Relaxed structures: Immm Ti3B4(001) on Fm-3m TaN(100)

1 cell of Ti3B4(001) on 1 of TaN(100), with [010] along [011]; the film is strained by +2.3% and −4.6% in the plane and +1.3% along its normal. The learned potential PET-MAD placed the film on the substrate, for up to three pairs of terminations. DFT then relaxed up to 6 Å on each side of the interface, with the rest of the substrate held and the rest of the film rigid, and the same atoms of each slab alone.

The interface (8 B, 6 N, 6 Ta and 6 Ti atoms), relaxed in r2SCAN+rVV10:
26
Lattice="3.1032 0 0 0 3.1032 0 0 0 38.4" pbc="T T F"
N 2.826 3.003 6.612
Ta 1.272 1.448 6.973
Ta 2.865 3.025 8.898
N 1.314 1.476 9.149
N 2.802 3.011 11.153
Ta 1.259 1.462 11.364
Ta 3.097 0.161 13.325
N 1.535 1.704 13.622
N 3.008 0.077 15.627
Ta 1.446 1.623 15.793
Ta 0.045 0.224 17.911
N 1.596 1.776 17.884
Ti 1.618 1.797 19.863
B 0.066 0.245 20.578
B 0.067 1.798 21.521
Ti 1.618 0.245 22.394
B 0.066 1.796 23.274
B 0.068 0.245 24.199
Ti 1.618 1.797 24.971
Ti 0.065 0.245 26.733
B 1.617 1.796 27.504
B 1.618 0.246 28.417
Ti 0.066 1.797 29.31
B 1.617 0.246 30.193
B 1.616 1.797 31.106
Ti 0.066 0.246 31.844

The strained slab of Immm Ti3B4(001) alone (8 B and 6 Ti atoms), relaxed in r2SCAN+rVV10:
14
Lattice="3.1032 0 0 0 3.1032 0 0 0 25.6" pbc="T T F"
Ti 1.307 1.499 6.829
B 2.858 3.05 7.572
B 2.858 1.499 8.467
Ti 1.307 3.05 9.352
B 2.858 1.499 10.243
B 2.858 3.05 11.161
Ti 1.307 1.499 11.918
Ti 2.857 3.05 13.68
B 1.306 1.498 14.451
B 1.306 3.051 15.364
Ti 2.858 1.499 16.257
B 1.306 3.051 17.14
B 1.305 1.5 18.054
Ti 2.857 3.052 18.791
